Relaxed surfaces of BaTiB2O6 (R-3)

Miller indices refer to the conventional cell with roughly a = 5.0 Å, c = 16.4 Å. A slab's termination, or an adsorbate's site, needn't be the most stable one. Unless it was free, the lattice is the bulk crystal's, which may come from another functional.

A (10-14) slab with H added as an adsorbate (6 B, 3 Ba, 1 H, 18 O and 3 Ti atoms, net moment 1 μB), relaxed in RPBE with the first 19 atoms held:
31
Lattice="5.0864 0 0 0 8.2214 0 0 0 24.2433" pbc="T T F"
O 4.933 6.099 6.972
O 1.169 2.209 7.335
O 3.82 2.491 7.601
Ba 2.479 5.131 7.639
B 0.042 7.289 7.559
O 1.367 7.754 7.831
Ti 2.556 1.047 8.034
B 0.053 2.731 7.976
O 4.064 8.062 8.117
O 0.287 3.623 9.024
O 2.287 1.289 9.878
O 3.525 5.253 10.295
O 1.185 5.71 10.606
B 2.583 2.328 10.8
Ba 0 0 10.872
Ti 0 4.111 10.872
B 2.504 5.894 10.944
O 3.902 2.511 11.137
O 1.562 2.968 11.449
O 2.783 6.908 11.909
O 4.867 4.447 12.911
O 0.893 0.306 13.545
Ba 2.46 3.391 13.824
B 5.007 5.479 13.843
Ti 2.502 7.231 13.772
O 3.647 0.627 14.236
O 1.204 5.834 14.242
B 5.006 0.803 14.362
O 3.871 5.999 14.426
O 0.393 1.724 15.382
H 4.789 1.87 16.046

A (10-14) slab with H added as an adsorbate (6 B, 3 Ba, 1 H, 18 O and 3 Ti atoms, net moment 1 μB), relaxed in RPBE with the first 19 atoms held:
31
Lattice="5.0864 0 0 0 8.2214 0 0 0 24.2433" pbc="T T F"
O 4.933 6.099 6.972
O 1.169 2.209 7.335
O 3.82 2.491 7.601
Ba 2.479 5.131 7.639
B 0.042 7.289 7.559
O 1.367 7.754 7.831
Ti 2.556 1.047 8.034
B 0.053 2.731 7.976
O 4.064 8.062 8.117
O 0.287 3.623 9.024
O 2.287 1.289 9.878
O 3.525 5.253 10.295
O 1.185 5.71 10.606
B 2.583 2.328 10.8
Ba 0 0 10.872
Ti 0 4.111 10.872
B 2.504 5.894 10.944
O 3.902 2.511 11.137
O 1.562 2.968 11.449
O 2.783 6.891 11.911
O 4.827 4.609 12.811
O 4.428 0.308 13.578
Ti 2.961 7.281 13.79
B 5.011 5.331 13.932
Ba 2.828 2.94 14.016
O 1.633 0.291 14.321
B 0.372 0.953 14.316
O 1.258 5.495 14.452
O 3.981 5.878 14.668
O 0.228 2.179 14.84
H 1.17 5.892 15.336

A (10-14) slab (6 B, 3 Ba, 18 O and 3 Ti atoms), relaxed in RPBE with the first 19 atoms held:
30
Lattice="5.0864 0 0 0 8.2214 0 0 0 24.2433" pbc="T T F"
O 4.933 6.099 6.972
O 1.169 2.209 7.335
O 3.82 2.491 7.601
Ba 2.479 5.131 7.639
B 0.042 7.289 7.559
O 1.367 7.754 7.831
Ti 2.556 1.047 8.034
B 0.053 2.731 7.976
O 4.064 8.062 8.117
O 0.287 3.623 9.024
O 2.287 1.289 9.878
O 3.525 5.253 10.295
O 1.185 5.71 10.606
B 2.583 2.328 10.8
Ba 0 0 10.872
Ti 0 4.111 10.872
B 2.504 5.894 10.944
O 3.902 2.511 11.137
O 1.562 2.968 11.449
O 2.8 6.934 11.864
O 4.798 4.599 12.719
O 1.033 0.167 13.631
Ti 2.535 7.177 13.708
B 5.035 5.492 13.765
O 3.729 0.468 13.903
Ba 2.61 3.088 14.104
O 1.268 5.734 14.136
B 5.049 0.936 14.185
O 3.92 6.013 14.41
O 0.153 2.125 14.775
